Relaxed structures from a DFT study of interstitial H in amorphous In-Ga-Zn oxide (In:Ga:Zn = 1:2:1)

They can include metastable forms and reference structures, such as a clean host or a free molecule. Learned potentials proposed many of the starting structures, and made any amorphous part.

A periodic cell (Ga36HIn18O99Zn18, charge +1), relaxed in r2SCAN:
172
Lattice="12.8828 0 0 0 12.8828 0 0 0 12.8828" pbc="T T T"
O 11.262 0.138 0.117
O 3.652 5.666 0.271
O 3.326 2.686 0.57
Ga 1.161 9.271 0.596
O 12.694 5.255 0.82
O 9.417 6.821 0.795
Ga 4.569 7.288 0.823
Zn 4.833 1.39 0.906
In 1.694 6.342 0.97
O 6.344 6.651 1.002
O 10.293 10.075 1.004
In 8.236 10.4 1.023
In 11.015 8.127 1.14
Ga 9.333 3.788 1.31
O 8.815 1.978 1.394
Ga 6.181 4.801 1.41
Zn 12.329 1.039 1.498
Ga 2.394 12.036 1.452
O 0.254 8.116 1.731
O 2.284 10.236 1.656
Ga 5.367 11.204 1.683
O 4.095 12.572 1.925
O 3.152 7.527 1.975
O 7.063 11.721 2.025
O 7.876 4.656 2.101
O 1.096 0.167 2.279
Zn 3.293 3.822 2.315
Zn 8.139 6.791 2.264
O 5.135 9.519 2.372
O 5.935 1.762 2.457
Ga 12.485 4.437 2.523
O 10.625 3.907 2.623
O 1.692 4.918 2.624
O 7.838 8.748 2.639
Ga 7.702 1.445 2.793
O 12.797 2.568 2.831
O 4.96 4.775 2.809
Zn 3.312 9.143 2.971
O 11.041 8.145 3.255
H 8.368 11.115 3.305
Ga 1.438 1.707 3.439
O 11.135 0.248 3.464
Ga 12.794 8.597 3.517
O 9.307 10.834 3.452
O 3.097 2.362 3.581
Ga 6.313 8.993 3.761
Zn 12.827 12.162 3.907
Zn 4.728 1.359 3.955
O 8.853 6.46 4.036
O 8.008 0.141 4.074
In 10.705 2.295 4.055
O 8.518 2.635 4.142
O 12.337 5.482 4.065
O 0.179 10.311 4.108
Zn 8.26 4.522 4.197
In 9.37 8.841 4.231
Ga 5.121 5.721 4.384
O 5.255 7.567 4.382
In 1.51 5.76 4.543
Ga 9.712 12.329 4.515
O 1.126 7.8 4.654
Zn 10.706 6.062 4.826
O 3.3 9.684 4.834
O 5.981 10.576 4.822
O 0.866 0.755 4.879
O 6.646 5.16 5.315
O 3.892 12.8 5.294
O 3.511 5.798 5.398
O 7.605 8.733 5.39
O 5.679 2.009 5.646
Ga 4.352 11.024 5.57
O 1.403 4.021 5.738
O 9.955 0.797 5.814
In 1.344 9.627 5.822
In 7.783 1.235 5.858
O 11.358 2.956 5.91
O 10.221 7.763 5.936
Ga 2.118 0.315 6.127
O 9.41 5 6.071
In 8.092 6.726 6.088
In 3.962 7.848 6.111
Ga 7.3 10.619 6.13
O 9.102 11.14 6.056
Zn 6.415 3.667 6.614
O 1.416 11.603 6.596
Ga 0.005 3.557 6.793
In 3.097 3.675 6.847
O 6.559 12.519 6.752
Ga 4.895 0.812 6.881
O 12.517 9.438 7.047
Ga 11.305 1.212 7.084
O 3.081 1.547 7.124
O 7.937 2.705 7.342
O 2.632 8.843 7.336
O 0.231 1.772 7.433
Ga 10.021 3.906 7.409
Ga 10.969 8.536 7.395
O 4.351 11.009 7.415
O 5.393 7.251 7.489
O 4.879 4.094 7.622
O 11.385 12.308 7.651
O 11.866 4.76 7.753
O 7.029 10.004 7.848
Ga 9.733 11.472 7.785
O 8.023 7.109 8.156
In 0.083 11.122 8.202
O 10.392 2.264 8.297
Ga 6.616 8.323 8.367
O 10.114 9.804 8.487
O 1.845 3.887 8.57
Zn 5.21 5.634 8.664
Ga 3.212 10.16 8.699
In 6.006 11.661 8.75
O 5.235 0.811 8.767
O 11.103 7.407 8.875
O 8.682 12.509 8.891
O 9.396 4.495 9.121
In 8.569 1.712 9.181
Ga 12.053 5.888 9.178
O 1.877 11.361 9.23
In 1.1 1.893 9.291
Ga 8.303 5.888 9.515
O 0.897 6.478 9.635
Ga 2.222 5.158 9.839
O 6.655 5.185 9.936
O 3.812 6.068 9.97
O 2.825 8.757 9.975
O 5.915 8.372 10.056
O 0.042 9.555 10.095
O 4.449 10.818 10.068
Ga 4.454 1.589 10.233
O 12.831 0.113 10.266
O 12.416 2.794 10.393
Ga 1.173 8.137 10.448
In 10.881 8.927 10.364
O 2.64 1.358 10.503
Zn 10.416 3.532 10.509
O 6.946 11.195 10.542
O 4.555 3.398 10.599
Ga 4.215 7.748 10.583
Zn 8.835 11.542 10.642
O 7.293 2.162 10.7
O 11.541 5.243 10.837
Ga 6.392 3.693 10.969
O 8.828 6.719 11.043
O 10.055 1.65 11.059
O 10.541 10.837 11.08
In 0.97 11.404 11.079
Ga 11.854 1.196 11.381
O 1.999 4.364 11.498
Ga 5.993 9.755 11.452
Zn 3.954 11.89 11.565
O 5.021 0.755 11.86
In 0.003 4.029 12.043
O 11.319 7.698 12.001
Zn 6.637 12.59 12.002
Ga 10.272 6.074 12.055
Ga 3.808 4.07 12.223
O 4.669 8.371 12.242
O 1.528 7.911 12.282
Zn 2.072 1.547 12.375
O 7.532 9.208 12.381
O 9.941 4.252 12.538
Zn 7.699 7.342 12.501
O 8.438 12.211 12.511
O 2.297 12.379 12.49
Zn 9.287 1.011 12.716
O 5.338 11.063 12.704
O 0.198 2.004 12.773
O 5.81 3.914 12.758
O 0.069 10.608 12.797
Ga 11.16 11.195 12.767

A periodic cell (Ga36HIn18O99Zn18, charge +1), relaxed in HSE06:
172
Lattice="12.8828 0 0 0 12.8828 0 0 0 12.8828" pbc="T T T"
O 11.258 0.143 0.127
O 3.633 5.65 0.279
O 3.324 2.68 0.565
Ga 1.143 9.274 0.586
O 12.726 5.239 0.834
O 9.415 6.841 0.797
Ga 4.558 7.266 0.801
Zn 4.817 1.381 0.907
In 1.694 6.347 0.985
O 6.334 6.65 1
O 10.281 10.097 1.01
In 8.232 10.4 0.998
In 10.996 8.154 1.134
Ga 9.344 3.79 1.323
O 8.812 1.989 1.398
Ga 6.188 4.805 1.405
Ga 2.39 12.025 1.428
Zn 12.347 1.054 1.49
O 2.264 10.233 1.645
O 0.229 8.13 1.72
Ga 5.38 11.202 1.673
O 4.093 12.553 1.886
O 3.154 7.531 1.955
O 7.079 11.677 2.042
O 7.882 4.661 2.096
O 1.103 0.16 2.265
Zn 3.3 3.836 2.321
Zn 8.152 6.789 2.274
O 5.945 1.744 2.449
O 5.137 9.539 2.388
Ga 12.504 4.428 2.536
O 10.646 3.881 2.624
O 1.704 4.935 2.642
O 7.844 8.743 2.651
Ga 7.71 1.47 2.807
O 12.823 2.564 2.827
O 4.979 4.78 2.812
Zn 3.316 9.15 2.952
O 11.032 8.159 3.241
H 8.394 11.104 3.288
Ga 1.453 1.691 3.423
O 11.133 0.259 3.499
Ga 12.782 8.608 3.505
O 9.321 10.83 3.489
O 3.104 2.352 3.559
Ga 6.322 9.002 3.759
Zn 12.828 12.165 3.905
Zn 4.744 1.379 3.96
O 8.87 6.45 4.048
O 8.013 0.159 4.077
In 10.699 2.294 4.065
O 8.528 2.643 4.146
O 12.347 5.466 4.077
O 0.18 10.31 4.108
Zn 8.251 4.526 4.206
In 9.373 8.835 4.228
Ga 5.129 5.739 4.382
O 5.289 7.578 4.395
Ga 9.703 12.337 4.529
In 1.515 5.772 4.55
O 1.101 7.8 4.638
Zn 10.72 6.062 4.839
O 3.311 9.67 4.829
O 6.001 10.555 4.849
O 0.901 0.744 4.869
O 6.65 5.171 5.32
O 3.918 12.774 5.285
O 3.509 5.851 5.36
O 7.64 8.726 5.406
O 5.691 1.991 5.642
Ga 4.366 11.001 5.571
O 9.943 0.803 5.831
O 1.416 4.068 5.784
In 1.353 9.609 5.803
In 7.783 1.218 5.873
O 11.372 2.952 5.901
O 10.242 7.77 5.936
Ga 2.161 0.283 6.091
O 9.419 5.001 6.094
In 8.118 6.725 6.088
In 3.968 7.847 6.104
Ga 7.321 10.595 6.147
O 9.099 11.163 6.08
Zn 6.399 3.658 6.602
O 1.445 11.584 6.568
Ga -0.001 3.566 6.788
O 6.555 12.515 6.771
Ga 4.914 0.797 6.878
In 3.07 3.629 6.894
O 12.534 9.442 7.038
Ga 11.299 1.233 7.085
O 3.099 1.525 7.09
O 2.63 8.839 7.315
O 7.889 2.669 7.356
Ga 10.047 3.938 7.44
Ga 10.987 8.545 7.393
O 4.343 10.988 7.412
O 0.22 1.801 7.452
O 5.362 7.268 7.509
O 4.852 4.121 7.576
O 11.41 12.325 7.641
O 11.87 4.767 7.765
Ga 9.759 11.491 7.79
O 7.018 9.995 7.855
O 8.002 7.089 8.15
In 0.105 11.134 8.146
O 10.375 2.28 8.285
Ga 6.61 8.314 8.365
O 10.144 9.821 8.48
O 1.845 3.874 8.603
Zn 5.188 5.632 8.656
Ga 3.193 10.146 8.688
In 5.968 11.638 8.743
O 5.205 0.787 8.77
O 11.12 7.424 8.876
O 8.729 12.529 8.903
O 9.398 4.504 9.137
In 8.564 1.719 9.172
Ga 12.049 5.897 9.193
O 1.853 11.344 9.222
In 1.054 1.912 9.316
Ga 8.278 5.877 9.516
O 0.896 6.472 9.648
Ga 2.219 5.157 9.854
O 6.64 5.155 9.91
O 3.807 6.062 9.983
O 2.826 8.734 9.954
O 5.92 8.368 10.056
O 0.058 9.548 10.108
O 4.43 10.801 10.061
Ga 4.424 1.575 10.227
O 12.82 0.139 10.288
O 12.392 2.817 10.413
In 10.914 8.95 10.353
O 2.612 1.364 10.485
Ga 1.182 8.13 10.454
O 6.935 11.193 10.517
O 4.547 3.377 10.606
Zn 10.389 3.554 10.559
Ga 4.221 7.746 10.569
Zn 8.831 11.55 10.636
O 7.305 2.171 10.692
O 11.542 5.265 10.854
Ga 6.377 3.681 10.962
O 10.05 1.665 11.078
O 8.79 6.676 11.057
O 10.529 10.828 11.094
In 0.94 11.413 11.059
Ga 11.839 1.215 11.398
Ga 5.998 9.75 11.44
O 1.993 4.356 11.502
Zn 3.955 11.871 11.569
O 5.004 0.745 11.846
In 0.003 4.043 12.048
O 11.278 7.724 12
Zn 6.624 12.584 11.962
Ga 10.256 6.093 12.056
Ga 3.803 4.06 12.226
O 4.673 8.354 12.23
O 1.52 7.909 12.287
Zn 2.066 1.543 12.362
O 7.53 9.21 12.374
Zn 7.685 7.344 12.506
O 8.419 12.216 12.501
O 2.284 12.36 12.468
O 9.957 4.272 12.561
Zn 9.278 1.004 12.727
O 5.806 3.934 12.748
O 5.352 11.053 12.696
O 0.195 2.016 12.765
O 0.06 10.611 12.78
Ga 11.156 11.204 12.769

A periodic cell (Ga36HIn18O99Zn18, charge +1), relaxed in r2SCAN:
172
Lattice="12.8828 0 0 0 12.8828 0 0 0 12.8828" pbc="T T T"
O 11.386 0.066 0.032
O 3.694 5.612 0.284
O 3.318 2.648 0.578
Ga 1.209 9.186 0.627
O 12.72 5.227 0.798
O 9.396 6.876 0.87
Ga 4.627 7.174 0.86
Zn 4.801 1.351 0.95
In 1.733 6.297 0.976
In 8.334 10.761 0.985
O 6.421 6.597 1.124
O 8.643 1.935 1.245
In 10.986 8.184 1.243
O 10.325 10.189 1.188
Ga 9.288 3.685 1.336
Ga 2.317 11.988 1.44
Zn 12.199 1.016 1.533
Ga 6.165 4.701 1.479
O 2.446 10.173 1.525
Ga 5.303 11.238 1.629
O 6.891 12.219 1.557
O 0.257 8.051 1.762
O 4.022 12.553 1.872
O 3.221 7.502 1.992
O 7.842 4.517 2.187
O 1.012 0.084 2.261
Zn 8.197 6.499 2.282
Zn 3.243 3.731 2.365
O 5.325 9.598 2.442
O 5.859 1.739 2.536
Ga 12.502 4.437 2.5
Ga 7.595 1.116 2.576
O 10.586 3.96 2.609
O 1.718 4.928 2.628
O 12.809 2.618 2.835
O 4.912 4.726 2.827
Zn 3.412 9.152 2.924
O 11.043 0.558 3.128
O 8.078 10.034 3.089
Ga 1.327 1.585 3.439
O 11.032 8.152 3.386
H 7.892 10.957 3.417
O 2.973 2.299 3.623
Ga 12.856 8.524 3.564
Ga 6.394 9.098 3.919
O 0.671 10.169 3.924
Zn 12.724 11.9 3.938
O 8.137 12.7 3.881
Zn 4.599 1.253 3.971
In 10.688 2.404 4.034
O 12.336 5.479 4.033
O 8.781 6.433 4.022
O 8.446 2.432 4.078
O 10.948 10.956 4.229
Zn 8.225 4.357 4.297
Ga 9.944 12.435 4.287
Ga 5.151 5.694 4.379
O 5.427 7.539 4.369
In 1.526 5.701 4.569
Zn 10.691 6.258 4.581
In 9.693 9.337 4.627
O 1.054 7.686 4.82
O 3.403 9.53 4.824
O 0.658 0.636 4.863
O 5.935 10.631 4.926
O 3.563 12.643 4.87
O 6.621 5.053 5.336
O 7.689 8.743 5.333
O 3.543 5.856 5.363
Ga 4.233 11.057 5.489
O 9.981 0.735 5.736
In 7.78 1.099 5.707
O 5.587 1.736 5.696
O 1.435 3.979 5.77
In 1.427 9.547 5.836
O 11.357 2.963 5.914
Ga 2.056 0.2 5.982
O 9.38 4.958 5.98
In 8.121 6.732 6.041
O 10.233 7.763 6.001
In 4.081 7.821 6.099
O 9.042 10.961 6.125
Ga 7.23 10.666 6.24
Zn 6.347 3.488 6.563
O 1.362 11.519 6.57
Ga 0.024 3.526 6.812
O 6.732 12.471 6.836
In 3.093 3.473 6.868
Ga 4.858 0.582 7.043
Ga 11.303 1.181 7.026
O 3.052 1.355 7.079
O 12.597 9.337 7.082
O 7.89 2.558 7.252
Ga 10.065 3.926 7.315
O 2.913 9.048 7.339
O 4.275 11.562 7.287
O 0.215 1.742 7.426
O 5.416 7.153 7.531
Ga 11.035 8.469 7.469
O 4.859 3.992 7.607
O 11.355 12.299 7.681
O 11.899 4.737 7.774
Ga 9.741 11.411 7.78
O 6.772 9.932 7.858
O 10.372 2.26 8.228
O 8.062 7.1 8.15
In 0.059 11.086 8.181
Ga 6.612 8.233 8.425
O 10.202 9.78 8.537
O 1.877 3.793 8.59
Zn 5.224 5.514 8.663
Ga 3.261 10.322 8.685
O 5.397 0.853 8.862
O 11.118 7.345 8.939
In 6.197 11.7 8.886
O 8.642 12.428 8.918
O 9.415 4.496 9.026
In 8.527 1.683 9.074
Ga 12.11 5.851 9.21
O 1.836 11.375 9.23
In 1.12 1.758 9.274
Ga 8.349 5.877 9.521
O 0.955 6.448 9.635
Ga 2.261 5.092 9.833
O 6.707 5.123 9.921
O 4.484 10.966 9.937
O 3.834 6.045 9.951
O 2.898 8.816 10.018
O 5.979 8.326 10.138
O 0.076 9.487 10.124
Zn 10.596 3.436 10.194
O 12.821 0.068 10.254
Ga 4.482 1.547 10.294
O 12.496 2.741 10.372
In 10.934 8.836 10.437
O 2.672 1.329 10.521
Ga 1.267 8.112 10.456
O 4.625 3.358 10.628
Ga 4.246 7.719 10.589
O 7.023 11.037 10.677
Zn 8.917 11.538 10.665
O 7.486 2.193 10.816
O 11.54 5.178 10.843
O 10.114 1.661 10.919
Ga 6.45 3.68 11.02
O 8.849 6.711 11.076
In 0.934 11.353 11.092
O 10.513 10.68 11.204
Ga 11.85 1.143 11.411
O 2.035 4.339 11.506
Zn 3.929 11.867 11.536
Ga 6.082 9.626 11.603
O 5.06 0.705 11.898
In 0.028 3.98 12.04
Ga 10.286 6.007 12.108
O 11.307 7.639 12.12
Ga 3.825 4.016 12.241
Zn 6.62 12.475 12.158
Zn 8.828 1.424 12.298
O 1.575 7.837 12.294
O 4.759 8.246 12.277
Zn 2.036 1.505 12.396
O 8.547 12.368 12.409
O 2.269 12.345 12.465
O 9.857 4.25 12.592
Zn 7.783 7.366 12.576
O 7.525 9.23 12.728
O 5.227 10.941 12.676
O 0.183 2 12.801
O 5.841 3.881 12.787
O 0.1 10.495 12.823
Ga 11.228 11.165 12.822

A periodic cell (Ga36HIn18O99Zn18, charge +1), relaxed in HSE06:
172
Lattice="12.8828 0 0 0 12.8828 0 0 0 12.8828" pbc="T T T"
O 11.381 0.082 0.03
O 3.685 5.576 0.309
O 3.333 2.624 0.572
Ga 1.166 9.193 0.612
O 12.771 5.226 0.8
O 9.412 6.882 0.894
Ga 4.631 7.132 0.864
Zn 4.798 1.3 0.95
In 1.75 6.302 0.985
In 8.311 10.751 0.991
O 8.665 1.963 1.244
O 6.428 6.585 1.158
O 10.301 10.216 1.181
Ga 9.321 3.7 1.301
In 10.961 8.231 1.252
Ga 2.294 11.97 1.406
Zn 12.212 1.025 1.524
Ga 6.182 4.688 1.475
O 2.4 10.159 1.529
O 6.826 12.13 1.471
Ga 5.26 11.173 1.581
O 0.216 8.072 1.758
O 4.003 12.511 1.819
O 3.227 7.487 1.985
O 1.012 0.08 2.244
O 7.865 4.498 2.156
Zn 8.231 6.455 2.307
Zn 3.26 3.734 2.362
O 5.877 1.726 2.519
Ga 12.55 4.443 2.497
O 5.317 9.575 2.457
O 10.629 3.958 2.557
O 1.735 4.939 2.643
Ga 7.651 1.296 2.665
O 12.842 2.63 2.841
O 4.939 4.717 2.83
Zn 3.408 9.14 2.909
O 11.026 0.625 3.106
O 8.074 10.053 3.105
Ga 1.345 1.57 3.418
O 11.016 8.191 3.395
H 7.867 10.972 3.41
O 2.986 2.285 3.601
Ga 12.849 8.534 3.556
O 8.128 12.755 3.845
Ga 6.41 9.091 3.923
O 0.657 10.162 3.947
Zn 4.617 1.254 3.97
In 10.734 2.454 4.016
O 12.353 5.474 4.03
O 8.83 6.355 4.049
Zn 12.735 11.895 3.964
O 8.467 2.462 4.096
O 10.926 11.007 4.209
Ga 9.936 12.494 4.233
Zn 8.252 4.372 4.362
Ga 5.166 5.695 4.379
O 5.463 7.534 4.377
Zn 10.747 6.34 4.543
In 1.541 5.711 4.574
In 9.702 9.387 4.655
O 0.686 0.629 4.849
O 1.026 7.68 4.81
O 3.412 9.51 4.817
O 3.575 12.605 4.799
O 5.953 10.597 4.95
O 6.62 5.046 5.343
O 3.547 5.906 5.323
O 7.73 8.712 5.316
Ga 4.244 11.043 5.462
O 9.968 0.735 5.723
O 5.622 1.693 5.679
In 7.803 1.083 5.751
O 1.446 4.031 5.814
In 1.446 9.518 5.827
Ga 2.105 0.171 5.927
O 11.379 2.96 5.893
O 10.268 7.787 6
O 9.34 4.936 6.093
In 8.179 6.734 6.059
In 4.106 7.822 6.086
O 9.044 10.949 6.144
Ga 7.237 10.669 6.261
O 1.396 11.502 6.521
Zn 6.333 3.468 6.561
Ga 0.016 3.54 6.804
In 3.059 3.426 6.91
O 6.749 12.453 6.857
Ga 4.881 0.565 7.035
Ga 11.291 1.213 7.005
O 3.082 1.337 7.008
O 12.624 9.347 7.081
O 4.274 11.569 7.243
O 7.816 2.494 7.307
O 2.925 9.037 7.322
O 0.204 1.774 7.445
Ga 10.095 3.963 7.418
O 5.409 7.167 7.535
Ga 11.07 8.477 7.476
O 4.825 4.01 7.555
O 11.368 12.322 7.648
O 11.904 4.749 7.787
Ga 9.761 11.425 7.783
O 6.779 9.929 7.866
In 0.076 11.128 8.097
O 10.347 2.263 8.197
O 8.059 7.098 8.162
Ga 6.613 8.231 8.419
O 10.245 9.797 8.527
O 1.868 3.78 8.617
Zn 5.217 5.508 8.634
Ga 3.228 10.299 8.674
O 5.363 0.825 8.861
O 11.146 7.362 8.947
In 6.164 11.684 8.887
O 8.675 12.43 8.925
In 8.561 1.676 9.097
O 9.439 4.515 9.121
Ga 12.111 5.851 9.233
O 1.793 11.345 9.21
In 1.041 1.81 9.318
Ga 8.325 5.883 9.541
O 0.964 6.438 9.643
Ga 2.269 5.089 9.836
O 6.695 5.101 9.895
O 3.839 6.029 9.938
O 4.444 10.973 9.887
O 2.907 8.787 10.013
O 5.971 8.334 10.122
O 0.1 9.468 10.157
O 12.804 0.108 10.267
Ga 4.452 1.519 10.291
O 12.427 2.79 10.411
In 10.973 8.87 10.426
O 2.637 1.339 10.495
Zn 10.456 3.545 10.493
Ga 1.28 8.097 10.47
O 4.623 3.324 10.634
Ga 4.257 7.697 10.573
O 6.988 11.034 10.675
Zn 8.89 11.521 10.663
O 7.496 2.203 10.813
O 10.088 1.672 10.947
O 11.577 5.25 10.898
Ga 6.438 3.667 11.001
O 8.808 6.696 11.108
In 0.879 11.361 11.064
O 10.51 10.692 11.192
Ga 11.828 1.173 11.421
O 2.054 4.329 11.5
Zn 3.902 11.837 11.511
Ga 6.086 9.593 11.598
O 5.038 0.663 11.88
In 0.066 3.996 12.046
Ga 10.285 6.074 12.113
O 11.264 7.707 12.133
Ga 3.836 3.993 12.247
Zn 6.586 12.412 12.196
Zn 8.785 1.376 12.311
O 1.566 7.833 12.31
O 4.803 8.155 12.262
Zn 2.037 1.489 12.383
O 2.234 12.317 12.431
O 8.541 12.34 12.405
O 9.867 4.28 12.546
Zn 7.76 7.355 12.616
O 5.141 10.847 12.637
O 7.525 9.224 12.722
O 0.189 2.014 12.797
O 5.846 3.91 12.767
O 0.071 10.509 12.81
Ga 11.199 11.188 12.811

A periodic cell (Ga36HIn18O99Zn18, charge -1), relaxed in r2SCAN:
172
Lattice="12.8828 0 0 0 12.8828 0 0 0 12.8828" pbc="T T T"
O 11.295 0.106 0.016
O 5.314 11.049 0.007
O 3.664 5.706 0.211
O 3.305 2.725 0.538
Ga 1.122 9.232 0.62
Zn 4.833 1.467 0.826
O 12.76 5.197 0.806
O 9.369 6.874 0.834
Ga 4.609 7.232 0.848
In 1.741 6.329 1.014
O 6.397 6.662 1.104
O 10.227 10.147 1.141
In 8.148 10.506 1.126
In 10.958 8.187 1.23
O 8.79 1.893 1.302
Ga 9.284 3.698 1.3
Ga 6.213 4.75 1.444
Ga 2.264 12.003 1.362
Zn 12.21 1.02 1.53
O 2.359 10.198 1.54
O 7.034 12.268 1.59
O 3.898 12.742 1.678
O 0.241 8.063 1.76
O 3.231 7.541 2.021
Ga 5.328 11.541 1.98
O 7.89 4.602 2.108
O 0.967 0.051 2.241
O 5.95 1.873 2.349
Zn 8.134 6.905 2.333
Zn 3.3 3.674 2.394
Ga 7.609 1.077 2.533
O 10.649 3.839 2.531
Ga 12.527 4.363 2.489
O 5.304 9.748 2.505
O 1.779 4.9 2.626
O 0.013 2.558 2.801
O 4.933 4.76 2.786
O 8.028 9.054 2.791
Zn 3.443 9.229 2.914
O 11.114 0.425 3.212
O 11.043 8.032 3.346
Ga 1.408 1.525 3.424
O 3.094 2.161 3.584
Ga 12.819 8.538 3.555
H 5.38 12.358 3.555
Zn 4.76 1.084 3.826
Zn 12.603 11.937 3.827
Ga 6.421 9.031 3.88
O 8.104 12.788 3.939
In 10.63 2.311 4.026
O 12.348 5.399 4.022
O 8.81 6.351 4.006
O 0.54 10.208 3.971
O 8.467 2.502 4.095
O 10.752 10.803 4.055
Zn 8.222 4.405 4.184
Ga 5.153 5.697 4.361
O 5.356 7.54 4.358
Ga 9.837 12.3 4.388
In 1.521 5.705 4.54
In 9.577 9.161 4.455
Zn 10.71 6.17 4.597
O 0.779 0.576 4.85
O 1.053 7.689 4.759
O 3.337 9.586 4.848
O 5.934 10.433 5.055
O 6.642 5.095 5.31
O 3.546 5.779 5.38
O 7.715 8.704 5.415
O 3.789 12.684 5.494
O 5.632 1.903 5.585
O 9.988 0.733 5.715
In 7.759 1.118 5.702
O 1.436 3.966 5.715
Ga 4.295 10.938 5.692
In 1.375 9.562 5.837
O 11.377 2.917 5.873
In 8.163 6.693 6.048
O 10.264 7.711 5.95
O 9.404 4.934 6.052
In 4.008 7.815 6.096
O 9.024 11.08 6.079
Ga 2.017 0.277 6.159
Ga 7.257 10.639 6.282
Zn 6.418 3.553 6.541
Ga 0.025 3.496 6.745
O 1.427 11.525 6.667
In 3.132 3.627 6.821
O 6.541 12.475 6.788
Ga 4.856 0.768 6.871
Ga 11.295 1.16 7.017
O 12.537 9.38 7.053
O 3.009 1.528 7.162
O 7.877 2.526 7.275
O 2.641 8.755 7.347
O 0.235 1.707 7.389
Ga 10.086 3.897 7.381
Ga 11.015 8.452 7.422
O 5.412 7.24 7.513
O 4.387 10.831 7.539
O 4.916 4.038 7.598
O 11.372 12.261 7.623
O 11.913 4.698 7.747
Ga 9.738 11.394 7.768
O 7.075 9.982 7.99
O 8.052 7.083 8.14
O 10.381 2.224 8.221
In 0.068 11.078 8.208
Ga 6.643 8.282 8.417
O 1.875 3.869 8.531
O 10.163 9.738 8.491
Zn 5.265 5.585 8.622
O 5.183 0.744 8.765
Ga 3.199 10.045 8.775
O 11.117 7.315 8.897
In 5.951 11.612 8.856
O 8.709 12.433 8.902
In 8.565 1.646 9.102
O 9.445 4.49 9.101
In 1.149 1.858 9.233
Ga 12.068 5.793 9.201
O 1.855 11.232 9.281
Ga 8.355 5.887 9.511
O 0.905 6.407 9.657
Ga 2.268 5.12 9.805
O 6.704 5.18 9.923
O 3.873 5.998 9.955
O 2.854 8.617 9.992
O 5.971 8.32 10.123
O 0.037 9.444 10.132
O 12.829 0.063 10.196
O 4.422 10.728 10.212
Ga 4.468 1.547 10.252
O 12.479 2.777 10.344
In 10.881 8.815 10.393
O 2.649 1.375 10.508
Ga 1.191 8.056 10.489
O 4.601 3.361 10.594
Zn 10.357 3.536 10.567
Ga 4.282 7.664 10.61
O 6.909 11.191 10.646
Zn 8.816 11.442 10.618
O 7.383 2.193 10.672
O 11.537 5.208 10.881
O 10.104 1.65 10.995
Ga 6.429 3.683 10.951
O 8.874 6.764 11.036
O 10.521 10.707 11.088
In 0.878 11.33 11.091
Ga 11.899 1.181 11.328
O 2.043 4.346 11.462
Ga 5.915 9.768 11.566
Zn 3.969 11.859 11.715
O 5.077 0.722 11.842
In 0.062 3.993 12.014
Ga 10.269 6.07 12.119
O 11.317 7.672 12.105
Ga 3.834 4.086 12.204
Zn 6.674 12.493 12.245
O 1.522 7.865 12.32
O 4.68 8.327 12.273
Zn 2.059 1.531 12.375
O 2.196 12.352 12.404
O 9.826 4.271 12.525
Zn 7.733 7.388 12.512
O 7.47 9.241 12.522
O 8.609 12.117 12.467
Zn 9.322 0.985 12.617
O 5.825 3.98 12.726
O 0.178 1.983 12.764
O 12.869 10.54 12.835
Ga 11.057 11.176 12.776
